Relaxed structures from a DFT study of Ga on Al's site at the threading screw (c-type) dislocation in AlN (P63mc)

They can include metastable forms and reference structures, such as a clean host or a free molecule. Learned potentials proposed many of the starting structures, and made any amorphous part.

The defect in the dipole's cell (Al335GaN336, charge -2), relaxed in r2SCAN:
672
Lattice="17.0646 -18.8737 2.4891 20.2065 18.8737 -2.4891 0 0 9.9566" pbc="T T T"
N 26.644 11.687 -1.412
N 17.387 11.658 -1.328
N 15.87 14.304 -1.337
N 20.463 11.689 -1.197
N 23.554 11.694 -1.228
N 18.909 14.404 -1.079
Al 14.233 9.888 -1.026
N 22.006 14.403 -1.032
Al 26.669 9.881 -0.873
Al 15.804 7.221 -0.825
Al 25.118 7.188 -0.758
Al 17.356 9.878 -0.763
Al 15.801 12.539 -0.82
N 20.44 17.106 -0.762
Al 18.905 7.185 -0.65
Al 20.455 9.885 -0.651
Al 23.561 9.886 -0.689
Al 25.116 12.578 -0.666
Al 17.352 4.502 -0.561
Al 22.013 7.185 -0.628
Al 18.895 12.584 -0.613
Al 22.005 12.583 -0.562
Al 20.461 4.491 -0.477
Al 23.581 4.483 -0.543
Al 17.316 15.263 -0.479
Al 20.44 15.274 -0.364
N 34.38 1.822 -0.207
N 4.911 4.503 -0.096
Al 1.794 0.882 0.114
Al 4.892 0.881 0.107
N 31.228 1.878 0.113
N 7.977 4.609 0.104
Al 26.559 -0.965 0.233
Al 14.12 -0.919 0.2
Al 35.952 0.88 0.174
N 9.332 2.071 0.18
N 32.855 4.546 0.226
Al 7.937 0.926 0.262
Al 32.783 0.884 0.335
N 9.596 7.198 0.403
Al 15.771 -3.576 0.495
Al 25.085 -3.605 0.495
Al 6.45 3.594 0.492
N 11.153 9.879 0.538
N 29.761 -4.553 0.632
N 11.068 -4.495 0.608
N 11.157 4.497 0.592
Al 29.624 -1.495 0.652
Al 11.063 1.502 0.677
N 29.714 4.53 0.666
Al 12.667 -3.523 0.829
Al 7.978 6.347 0.812
N 12.71 7.197 0.759
Al 26.602 -6.359 0.874
Al 28.07 -3.795 0.903
Al 31.326 3.574 0.921
Al 9.446 3.77 0.889
N 28.185 7.205 0.872
N 14.262 9.89 0.875
N 12.873 1.959 1.042
N 26.632 9.884 1.027
N 7.978 -4.483 1.066
N 31.431 -1.969 1.065
N 28.154 1.815 1.141
N 26.6 4.515 1.082
N 14.282 4.55 1.096
N 15.819 7.205 1.075
N 25.077 7.198 1.138
N 17.371 9.885 1.134
N 15.832 12.572 1.072
Al 11.132 -6.28 1.186
N 9.559 -1.737 1.234
Al 11.119 6.303 1.167
N 18.905 7.176 1.25
N 20.455 9.891 1.25
N 23.542 9.899 1.211
N 25.092 12.598 1.236
Al 9.573 -8.986 1.322
Al 29.736 -6.305 1.269
N 17.348 4.47 1.339
Al 29.779 6.291 1.282
N 21.995 7.183 1.273
Al 12.675 9.001 1.313
N 18.915 12.603 1.286
N 22.001 12.602 1.337
N 4.901 -4.475 1.359
N 20.445 4.469 1.424
N 23.54 4.475 1.36
N 17.362 15.312 1.413
Al 9.564 -3.618 1.522
N 6.426 -1.775 1.542
N 25.075 1.772 1.527
Al 28.192 3.638 1.523
Al 28.221 8.984 1.466
Al 14.226 11.699 1.461
N 20.453 15.302 1.534
Al 8.015 -6.3 1.559
Al 31.327 -3.689 1.599
N 15.771 1.747 1.577
Al 12.706 3.682 1.56
Al 14.238 6.345 1.573
Al 26.657 6.302 1.623
Al 15.789 9.008 1.619
N 3.345 -1.77 1.689
N 34.358 -1.754 1.705
N 18.882 1.766 1.661
N 21.989 1.766 1.658
Al 25.104 8.984 1.716
Al 26.652 11.652 1.672
Al 15.743 14.395 1.729
Al 17.337 6.296 1.809
Al 23.557 6.288 1.847
Al 18.897 8.983 1.8
Al 22.002 8.985 1.833
Al 17.345 11.683 1.751
Al 23.553 11.683 1.85
Al 6.465 -3.61 1.929
Al 15.776 3.607 1.912
Al 25.116 3.599 1.927
Al 20.45 6.287 1.905
Al 20.446 11.685 1.879
N 17.299 -0.93 1.986
N 20.415 -0.927 1.966
N 23.504 -0.938 1.983
N 1.793 0.923 2.014
N 4.897 0.928 2.012
Al 29.435 0.904 2.015
Al 18.876 14.384 1.999
Al 21.996 14.378 2.045
Al 3.351 -3.602 2.093
N 14.095 -0.975 2.12
N 26.517 -0.955 2.083
N 7.943 0.941 2.127
N 35.944 0.928 2.068
Al 18.89 3.598 2.066
Al 22.004 3.593 2.071
Al 7.875 -0.885 2.238
Al 10.665 -0.713 2.212
Al 14.141 0.948 2.187
Al 26.582 0.873 2.181
N 32.745 0.945 2.247
N 18.867 -14.376 2.349
N 18.87 -3.612 2.254
N 21.981 -3.62 2.262
N 29.408 -0.807 2.268
Al 17.322 0.911 2.331
Al 23.55 0.902 2.323
Al 20.429 17.071 2.303
N 15.752 -14.366 2.449
N 20.427 -6.298 2.435
N 15.753 -3.615 2.39
N 25.092 -3.638 2.4
Al 32.636 -1.009 2.364
Al 1.783 -0.912 2.401
Al 4.884 -0.913 2.354
Al 35.916 -0.917 2.416
Al 20.441 0.907 2.353
N 10.972 1.003 2.44
N 6.47 3.618 2.398
N 17.318 -11.683 2.527
N 20.425 -11.681 2.493
N 18.874 -8.989 2.524
N 17.32 -6.296 2.494
N 23.54 -6.314 2.524
N 23.52 -11.653 2.609
N 15.771 -8.992 2.64
N 21.978 -8.984 2.553
N 14.211 -11.658 2.705
N 25.097 -9.005 2.73
N 14.211 -6.332 2.696
N 12.638 -3.676 2.734
N 28.194 -3.694 2.75
Al 15.743 -1.765 2.728
Al 18.87 -1.781 2.657
Al 21.973 -1.786 2.662
Al 3.343 1.778 2.694
N 9.551 3.695 2.749
N 8.022 6.321 2.712
N 26.645 -6.336 2.771
Al 25.049 -1.794 2.766
Al 6.429 1.783 2.788
Al 34.372 1.752 2.825
N 31.32 3.736 2.809
Al 17.313 -15.297 2.9
Al 20.416 -15.298 2.872
N 12.647 -8.98 2.894
Al 20.431 -4.479 2.905
Al 18.874 -12.598 3.046
N 11.083 -11.661 3.002
Al 17.331 -4.476 2.966
Al 23.536 -4.489 2.981
Al 28.139 -1.817 3.023
Al 4.902 4.482 2.98
Al 14.208 -15.293 3.072
Al 21.968 -12.589 3.089
Al 20.426 -9.888 3.112
Al 18.883 -7.183 3.072
Al 21.977 -7.179 3.093
N 11.086 -6.295 3.087
Al 9.49 1.851 3.057
N 11.159 6.275 3.068
Al 15.774 -12.593 3.151
Al 17.334 -9.896 3.153
Al 23.514 -9.873 3.224
N 9.535 -8.98 3.221
Al 15.793 -7.199 3.199
N 29.772 -6.296 3.167
Al 14.244 -4.533 3.18
Al 7.973 4.522 3.235
N 29.737 6.311 3.18
N 12.712 8.969 3.213
Al 14.234 -9.881 3.336
Al 25.075 -7.198 3.267
Al 26.629 -4.511 3.256
Al 12.726 -1.953 3.319
Al 32.904 4.554 3.282
Al 12.677 -12.568 3.394
N 9.423 -3.722 3.391
N 31.36 -3.64 3.437
Al 31.396 1.996 3.385
N 28.052 3.758 3.404
N 28.192 8.997 3.366
N 14.273 11.673 3.361
Al 26.634 -9.878 3.471
Al 12.681 -7.196 3.484
N 7.957 -6.325 3.459
N 12.673 3.525 3.458
N 14.252 6.271 3.468
N 26.602 6.343 3.525
Al 9.566 7.193 3.473
N 15.812 8.974 3.517
Al 11.124 -9.889 3.63
Al 28.19 -7.184 3.574
N 25.08 9 3.616
Al 11.128 9.893 3.616
N 17.382 11.67 3.646
N 26.637 11.674 3.572
N 15.864 14.376 3.628
Al 11.102 -4.509 3.674
Al 29.763 -4.453 3.732
N 29.641 1.518 3.678
Al 11.075 4.499 3.689
Al 29.747 4.489 3.734
N 17.351 6.266 3.708
N 23.534 6.279 3.75
N 18.912 8.97 3.699
N 22 8.983 3.735
Al 9.567 -7.205 3.844
N 6.428 -3.575 3.838
N 10.961 -1.371 3.805
N 15.789 3.562 3.803
N 25.065 3.58 3.837
N 20.447 6.27 3.805
Al 12.666 7.194 3.847
N 20.462 11.688 3.781
N 23.551 11.7 3.75
Al 28.217 7.198 3.941
N 18.924 14.394 3.901
N 22.015 14.403 3.947
N 3.339 -3.572 3.992
N 26.561 0.872 4.037
N 18.887 3.571 3.965
N 21.981 3.57 3.97
Al 14.229 9.893 3.952
N 7.899 -0.869 4.084
N 14.132 0.867 4.102
Al 26.662 9.875 4.109
Al 15.8 12.575 4.126
Al 7.965 -4.594 4.182
Al 9.284 -2.054 4.215
N 17.312 0.877 4.223
N 23.52 0.872 4.224
Al 27.973 2.046 4.182
Al 14.203 4.491 4.15
Al 26.607 4.586 4.211
Al 15.78 7.194 4.151
Al 25.091 7.216 4.225
Al 17.344 9.881 4.209
N 20.491 17.106 4.206
N 1.79 -0.879 4.299
N 4.877 -0.878 4.253
N 35.948 -0.87 4.305
N 32.799 -0.796 4.298
N 20.427 0.878 4.252
Al 12.475 1.772 4.263
Al 18.89 7.185 4.326
Al 20.448 9.885 4.327
Al 23.552 9.895 4.291
Al 25.116 12.581 4.312
Al 4.897 -4.504 4.438
Al 17.32 4.494 4.414
Al 23.545 4.495 4.439
Al 21.998 7.19 4.352
Al 18.898 12.579 4.366
Al 22.005 12.585 4.416
Al 20.44 4.493 4.501
Al 17.353 15.276 4.485
N 15.807 -1.822 4.623
N 18.89 -1.811 4.556
N 21.994 -1.816 4.563
N 3.376 1.807 4.594
Al 15.716 1.804 4.597
Al 25.093 1.795 4.642
Al 20.457 15.275 4.608
Al 6.427 -1.81 4.679
N 25.106 -1.825 4.668
Al 34.338 -1.795 4.72
N 6.512 1.805 4.689
Al 18.872 1.806 4.73
Al 21.991 1.802 4.737
N 34.46 1.849 4.726
N 17.313 -15.264 4.799
N 20.424 -15.265 4.772
N 20.44 -4.502 4.806
Al 3.338 -1.809 4.772
N 18.877 -12.58 4.946
N 17.332 -4.504 4.865
N 23.558 -4.513 4.883
N 28.223 -1.926 4.865
Ga 30.924 -1.107 4.871
N 9.692 1.852 4.914
N 4.935 4.494 4.882
N 14.197 -15.258 4.966
N 21.984 -12.575 4.99
N 20.434 -9.887 5.013
N 18.884 -7.195 4.972
N 21.992 -7.193 4.994
Al 20.447 -0.885 5.045
N 15.764 -12.572 5.051
N 17.33 -9.894 5.053
N 23.54 -9.883 5.123
N 15.791 -7.22 5.098
N 14.268 -4.609 5.076
N 26.676 -4.548 5.146
Al 17.352 -0.881 5.059
Al 23.554 -0.886 5.07
Al 1.812 0.882 5.092
Al 4.928 0.878 5.095
Al 35.986 0.882 5.144
N 8.054 4.509 5.125
Al 17.296 -17.098 5.209
N 14.216 -9.865 5.234
N 25.104 -7.217 5.164
N 12.915 -2.07 5.151
Al 26.731 -0.951 5.157
Al 14.31 -0.924 5.227
Al 8.122 0.921 5.191
N 31.545 2.079 5.226
N 32.906 4.621 5.181
N 12.664 -12.515 5.286
Al 18.895 -3.577 5.333
Al 22 -3.582 5.338
Al 32.954 0.955 5.345
Al 18.868 -14.398 5.427
N 26.668 -9.896 5.37
N 12.651 -7.197 5.387
N 9.608 7.183 5.371
Al 15.766 -14.399 5.525
N 11.093 -9.876 5.53
N 28.238 -7.209 5.472
Al 20.439 -6.277 5.514
Al 15.797 -3.592 5.456
Al 25.109 -3.589 5.482
Al 6.474 3.577 5.486
N 11.154 9.864 5.514
Al 17.332 -11.697 5.605
Al 20.424 -11.69 5.571
Al 18.885 -8.985 5.602
Al 21.978 -8.978 5.634
Al 17.345 -6.283 5.568
Al 23.542 -6.282 5.605
N 11.091 -4.496 5.573
N 29.842 -4.484 5.644
Al 29.851 1.263 5.624
N 11.178 4.495 5.582
N 29.729 4.522 5.638
Al 23.512 -11.673 5.697
Al 15.8 -8.997 5.721
N 9.54 -7.193 5.744
Al 11.186 -1.495 5.654
N 12.706 7.182 5.744
Al 14.241 -11.664 5.781
Al 25.082 -8.991 5.809
Al 14.271 -6.343 5.79
Al 26.642 -6.301 5.843
Al 28.208 -3.541 5.81
Al 9.578 3.527 5.809
Al 8.017 6.29 5.782
N 28.184 7.216 5.842
Al 12.802 -3.766 5.863
N 14.264 9.871 5.851
Al 12.68 -8.991 5.971
N 9.377 -1.957 6.027
N 28.048 1.897 6.002
Al 31.412 3.745 5.955
N 14.271 4.483 6.033
N 15.814 7.182 6.047
N 26.643 9.905 6.009
N 15.857 12.519 6.025
Al 11.122 -11.679 6.086
N 7.968 -4.548 6.086
N 26.62 4.534 6.112
N 25.081 7.208 6.124
N 17.376 9.863 6.107
Al 11.131 -6.298 6.151
Al 29.748 -6.263 6.234
N 12.688 1.74 6.2
Al 11.116 6.283 6.158
Al 29.775 6.301 6.241
N 18.908 7.17 6.227
N 20.459 9.888 6.228
N 23.546 9.904 6.191
N 25.104 12.609 6.211
Al 9.574 -8.991 6.298
N 4.903 -4.469 6.337
N 17.348 4.472 6.317
N 23.546 4.47 6.339
N 21.999 7.182 6.253
Al 12.676 8.985 6.291
N 18.921 12.592 6.268
N 22.009 12.602 6.316
N 20.45 4.468 6.402
Al 28.227 8.994 6.444
Al 14.237 11.671 6.433
N 17.381 15.302 6.39
Al 9.544 -3.677 6.546
N 25.115 1.738 6.544
N 15.819 1.774 6.501
Al 12.684 3.621 6.491
Al 14.233 6.301 6.527
N 20.47 15.302 6.508
Al 8.011 -6.34 6.561
Al 31.364 -3.607 6.6
N 34.525 -1.763 6.615
N 6.48 -1.746 6.575
N 18.899 1.768 6.632
N 22.005 1.763 6.64
Al 28.216 3.623 6.551
Al 26.665 6.32 6.619
Al 15.789 8.988 6.591
Al 26.675 11.685 6.649
N 3.374 -1.766 6.673
N 31.577 -1.761 6.689
Al 25.112 8.996 6.697
Al 17.362 11.648 6.73
Al 15.844 14.267 6.741
Al 17.34 6.293 6.787
Al 23.563 6.286 6.827
Al 18.904 8.974 6.778
Al 22.008 8.985 6.812
Al 23.565 11.688 6.828
Al 6.473 -3.605 6.908
N 20.446 -0.926 6.946
Al 15.783 3.61 6.889
Al 25.127 3.586 6.904
Al 20.454 6.285 6.884
Al 20.456 11.681 6.859
N 17.346 -0.929 6.964
N 23.56 -0.938 6.965
N 1.823 0.926 6.994
N 4.943 0.93 6.991
Al 18.897 3.599 7.041
Al 18.9 14.376 6.977
Al 22.013 14.378 7.024
N 17.329 -17.06 7.108
Al 3.361 -3.599 7.074
N 26.753 -1.005 7.079
N 14.305 -0.938 7.091
Al 26.745 0.904 7.144
N 35.99 0.935 7.053
N 8.149 0.975 7.112
Al 22.012 3.592 7.052
N 18.886 -3.612 7.233
N 21.997 -3.62 7.238
Al 8.11 -0.946 7.18
Al 11.572 0.728 7.179
Al 14.367 0.889 7.2
N 32.925 0.971 7.218
N 18.881 -14.376 7.328
Al 4.93 -0.91 7.336
Al 30.318 -0.556 7.295
Al 17.36 0.912 7.305
Al 20.458 0.908 7.332
Al 23.577 0.901 7.31
Al 20.469 17.063 7.296
N 15.772 -14.354 7.425
N 20.436 -6.301 7.414
N 15.777 -3.617 7.362
N 25.112 -3.638 7.378
N 11.281 -0.989 7.409
Al 1.821 -0.91 7.381
Al 33.087 -0.866 7.365
Al 36.017 -0.911 7.4
N 6.491 3.614 7.382
N 17.328 -11.679 7.505
N 20.436 -11.686 7.472
N 18.881 -8.99 7.502
N 21.988 -8.993 7.533
N 17.33 -6.298 7.469
N 23.548 -6.312 7.505
N 23.544 -11.685 7.593
N 15.779 -8.983 7.62
Al 18.9 -1.781 7.639
Al 22.006 -1.786 7.638
N 14.229 -11.633 7.68
N 25.101 -9.015 7.705
N 26.655 -6.358 7.733
N 14.227 -6.318 7.69
N 12.697 -3.69 7.723
N 28.23 -3.711 7.717
Al 15.817 -1.782 7.748
Al 25.13 -1.783 7.705
N 29.828 1.141 7.651
Al 3.372 1.78 7.669
Al 6.501 1.766 7.723
N 9.606 3.677 7.715
N 8.033 6.329 7.674
Al 20.431 -15.299 7.849
N 31.345 3.736 7.827
Al 17.326 -15.295 7.876
N 12.65 -8.971 7.872
Al 17.345 -4.481 7.941
Al 20.444 -4.48 7.883
Al 34.445 1.801 7.852
Al 14.229 -15.269 8.035
Al 18.881 -12.598 8.024
N 11.091 -11.649 7.988
Al 23.547 -4.485 7.963
Al 12.757 -1.844 8.024
Al 4.914 4.475 7.961
Al 15.783 -12.583 8.126
Al 21.979 -12.599 8.07
Al 17.34 -9.893 8.133
Al 20.432 -9.892 8.091
Al 18.89 -7.184 8.05
Al 21.984 -7.184 8.071
N 11.09 -6.269 8.053
N 29.778 -6.336 8.132
N 11.162 6.293 8.059
N 29.741 6.309 8.143
Al 23.525 -9.893 8.199
N 9.539 -8.961 8.2
Al 15.804 -7.193 8.186
Al 25.079 -7.209 8.238
Al 14.274 -4.516 8.207
Al 26.634 -4.542 8.19
Al 31.368 1.906 8.194
Al 8.001 4.533 8.164
N 12.714 8.974 8.191
Al 14.242 -9.865 8.316
Al 28.166 -1.969 8.267
Al 9.516 1.956 8.304
Al 32.923 4.545 8.295
N 28.196 8.992 8.344
N 14.271 11.661 8.336
Al 12.705 -12.525 8.378
Al 26.635 -9.895 8.446
N 9.575 -3.519 8.444
N 28.21 3.562 8.447
N 12.824 3.722 8.361
N 14.293 6.324 8.428
Al 12.684 -7.184 8.458
Al 28.188 -7.207 8.549
N 7.997 -6.267 8.456
N 31.432 -3.8 8.474
N 26.645 6.288 8.512
Al 9.566 7.193 8.457
N 15.825 8.987 8.492
Al 11.125 -9.875 8.61
Al 11.146 4.51 8.648
N 25.095 8.986 8.595
Al 11.123 9.879 8.596
Al 11.174 -4.491 8.671
Al 29.76 -4.543 8.705
Al 29.799 4.514 8.73
N 17.365 6.274 8.69
N 23.55 6.268 8.726
N 18.92 8.967 8.679
N 22.006 8.979 8.713
Al 9.584 -7.186 8.835
N 6.459 -3.56 8.799
N 29.869 -1.344 8.797
N 11.282 1.376 8.781
N 15.821 3.575 8.799
N 25.101 3.557 8.796
N 20.46 6.268 8.784
Al 12.682 7.205 8.815
N 18.91 3.571 8.941
Al 28.229 7.192 8.93
N 3.36 -3.571 8.973
N 26.738 0.845 9.05
N 14.344 0.87 9.048
N 22.005 3.568 8.95
Al 8.046 -4.486 9.14
N 8.117 -0.865 9.096
Al 28.435 1.751 9.143
Al 14.283 4.594 9.148
Al 31.56 -2.051 9.171
N 4.935 -0.876 9.229
N 32.99 -0.837 9.203
N 17.368 0.878 9.204
N 20.457 0.878 9.231
N 23.57 0.87 9.203
Al 12.961 2.056 9.186
Al 26.688 4.486 9.155
Al 9.777 -1.768 9.257
N 1.819 -0.88 9.28
N 36 -0.88 9.303
Al 4.928 -4.493 9.413
N 18.862 -1.809 9.538
N 21.968 -1.819 9.534
Al 6.533 -1.803 9.595
N 15.728 -1.806 9.65
N 25.039 -1.848 9.594
N 3.349 1.809 9.568
N 6.437 1.822 9.619
Al 15.82 1.81 9.637
Al 25.191 1.785 9.581
N 20.437 -15.264 9.749
Al 3.378 -1.807 9.744
Al 18.91 1.807 9.716
Al 22.028 1.8 9.713
N 17.327 -15.257 9.777
N 17.307 -4.496 9.844
N 20.424 -4.501 9.784
Al 34.431 -1.807 9.767
N 14.221 -15.236 9.94
N 18.879 -12.576 9.925
N 23.533 -4.521 9.862
N 12.547 -1.851 9.882
N 15.769 -12.56 10.028
N 21.987 -12.581 9.969
N 17.324 -9.882 10.033
N 20.43 -9.887 9.992
N 18.872 -7.19 9.951
N 21.981 -7.197 9.971
Al 17.315 -0.879 10.048
Al 20.429 -0.886 10.023
Al 23.522 -0.892 10.038
N 23.531 -9.892 10.097
N 15.765 -7.19 10.083
N 25.078 -7.248 10.137
N 26.59 -4.652 10.084
N 14.189 -4.509 10.098
N 27.909 -2.146 10.085
Al 17.329 -17.088 10.19
N 14.212 -9.859 10.214
N 12.671 -12.522 10.275
N 26.661 -9.902 10.348
Al 18.878 -3.576 10.311
Al 21.983 -3.582 10.318
Al 18.879 -14.394 10.405
N 12.637 -7.186 10.356
Al 15.783 -14.382 10.503
Al 20.427 -11.69 10.549
N 11.093 -9.871 10.508
N 28.218 -7.232 10.453
Al 20.43 -6.276 10.491
Al 17.334 -11.687 10.584
Al 18.882 -8.981 10.581
Al 21.974 -8.98 10.609
Al 17.333 -6.274 10.551
Al 23.53 -6.29 10.579
Al 23.515 -11.678 10.666
Al 15.79 -8.979 10.7
N 9.542 -7.184 10.731
Al 14.244 -11.66 10.765
Al 25.07 -9.009 10.787
Al 14.23 -6.289 10.762
Al 12.678 -8.979 10.95
Al 11.125 -11.674 11.059
N 17.304 -17.061 12.09
